Relaxed crystal structures

W5Si2 (P4/mmm), relaxed in r2SCAN:
{"group": "P4/mmm", "cell": {"a": 3.165, "c": 11.194}, "sites": [["W", "1a", 0, 0, 0], ["W", "2g", 0, 0, 0.2804], ["W", "2h", 0.5, 0.5, 0.1393], ["Si", "2h", 0.5, 0.5, 0.3959]]}

W5Si2 (I4/mmm), relaxed in r2SCAN:
{"group": "I4/mmm", "cell": {"a": 3.18, "c": 20.527}, "sites": [["W", "2a", 0, 0, 0], ["W", "4e", 0, 0, 0.4243], ["W", "4e", 0, 0, 0.1548], ["Si", "4e", 0, 0, 0.2837]]}

W5Si2 (Cmmm), relaxed in r2SCAN:
{"group": "Cmmm", "cell": {"a": 4.952, "b": 8.368, "c": 5}, "sites": [["W", "4k", 0, 0, 0.2526], ["W", "4j", 0, 0.3301, 0.5], ["W", "2b", 0.5, 0, 0], ["Si", "4e", 0.25, 0.25, 0]]}

W5Si2 (P4/mbm), relaxed in r2SCAN:
{"group": "P4/mbm", "cell": {"a": 5.917, "c": 23.679}, "sites": [["W", "2a", 0, 0, 0], ["W", "2d", 0, 0.5, 0], ["W", "8k", 0.1822, 0.6822, 0.0858], ["W", "8k", 0.3426, 0.8426, 0.1885], ["W", "8k", 0.1604, 0.6604, 0.2925], ["W", "8k", 0.34, 0.84, 0.3962], ["W", "4h", 0.16, 0.66, 0.5], ["Si", "4e", 0, 0, 0.1357], ["Si", "4e", 0, 0, 0.2402], ["Si", "4e", 0, 0, 0.3443], ["Si", "4e", 0, 0, 0.4481]]}

W5Si2 (I4/mmm), relaxed in r2SCAN:
{"group": "I4/mmm", "cell": {"a": 3.22, "c": 20.096}, "sites": [["W", "2a", 0, 0, 0], ["W", "4e", 0, 0, 0.4233], ["Si", "4e", 0, 0, 0.1419], ["W", "4e", 0, 0, 0.2841]]}

W5Si2 (I4/mmm), relaxed in r2SCAN:
{"group": "I4/mmm", "cell": {"a": 3.184, "c": 225.165}, "sites": [["W", "2a", 0, 0, 0], ["W", "4e", 0, 0, 0.493], ["W", "4e", 0, 0, 0.014], ["W", "4e", 0, 0, 0.479], ["W", "4e", 0, 0, 0.0281], ["W", "4e", 0, 0, 0.4649], ["W", "4e", 0, 0, 0.0421], ["W", "4e", 0, 0, 0.4509], ["W", "4e", 0, 0, 0.0561], ["W", "4e", 0, 0, 0.4369], ["W", "4e", 0, 0, 0.0701], ["W", "4e", 0, 0, 0.4229], ["W", "4e", 0, 0, 0.0842], ["W", "4e", 0, 0, 0.4088], ["W", "4e", 0, 0, 0.0982], ["W", "4e", 0, 0, 0.3948], ["W", "4e", 0, 0, 0.1122], ["W", "4e", 0, 0, 0.3807], ["W", "4e", 0, 0, 0.1262], ["W", "4e", 0, 0, 0.3667], ["W", "4e", 0, 0, 0.1402], ["W", "4e", 0, 0, 0.3528], ["W", "4e", 0, 0, 0.1544], ["Si", "4e", 0, 0, 0.3401], ["Si", "4e", 0, 0, 0.166], ["W", "4e", 0, 0, 0.3282], ["Si", "4e", 0, 0, 0.1775], ["Si", "4e", 0, 0, 0.3166], ["W", "4e", 0, 0, 0.1892], ["Si", "4e", 0, 0, 0.3051], ["Si", "4e", 0, 0, 0.2008], ["W", "4e", 0, 0, 0.2935], ["Si", "4e", 0, 0, 0.2123], ["Si", "4e", 0, 0, 0.2818], ["W", "4e", 0, 0, 0.2239], ["Si", "4e", 0, 0, 0.2703], ["Si", "4e", 0, 0, 0.2356], ["W", "4e", 0, 0, 0.2587], ["Si", "4e", 0, 0, 0.2471]]}

W5Si2 (P4/nmm), relaxed in r2SCAN:
{"group": "P4/nmm", "origin": 2, "cell": {"a": 3.183, "c": 20.503}, "sites": [["W", "2c", 0.25, 0.25, 0.0377], ["W", "2c", 0.25, 0.25, 0.884], ["Si", "2c", 0.25, 0.25, 0.1778], ["Si", "2c", 0.25, 0.25, 0.7545], ["W", "2c", 0.25, 0.25, 0.3071], ["W", "2c", 0.25, 0.25, 0.6143], ["W", "2c", 0.25, 0.25, 0.4621]]}

W5Si2 (R-3m), relaxed in r2SCAN:
{"group": "R-3m", "cell": {"a": 4.354, "c": 19.189}, "sites": [["W", "3a", 0, 0, 0], ["W", "6c", 0, 0, 0.1423], ["W", "6c", 0, 0, 0.2816], ["Si", "6c", 0, 0, 0.4199]]}

W5Si2 (P4/mmm), relaxed in r2SCAN:
{"group": "P4/mmm", "cell": {"a": 3.183, "c": 20.512}, "sites": [["W", "1a", 0, 0, 0], ["W", "2h", 0.5, 0.5, 0.0781], ["Si", "2g", 0, 0, 0.1391], ["Si", "2h", 0.5, 0.5, 0.2065], ["W", "2g", 0, 0, 0.2684], ["W", "2h", 0.5, 0.5, 0.3472], ["W", "2g", 0, 0, 0.4233], ["W", "1d", 0.5, 0.5, 0.5]]}

W5Si2 (P4/nmm), relaxed in r2SCAN:
{"group": "P4/nmm", "origin": 2, "cell": {"a": 3.178, "c": 41.093}, "sites": [["W", "2c", 0.25, 0.25, 0.0194], ["W", "2c", 0.25, 0.25, 0.0964], ["W", "2c", 0.25, 0.25, 0.1733], ["W", "2c", 0.25, 0.25, 0.2495], ["W", "2c", 0.25, 0.25, 0.3844], ["W", "2c", 0.25, 0.25, 0.5208], ["W", "2c", 0.25, 0.25, 0.711], ["W", "2c", 0.25, 0.25, 0.7885], ["W", "2c", 0.25, 0.25, 0.8654], ["W", "2c", 0.25, 0.25, 0.9424], ["Si", "2c", 0.25, 0.25, 0.3196], ["Si", "2c", 0.25, 0.25, 0.4493], ["Si", "2c", 0.25, 0.25, 0.5838], ["Si", "2c", 0.25, 0.25, 0.6473]]}
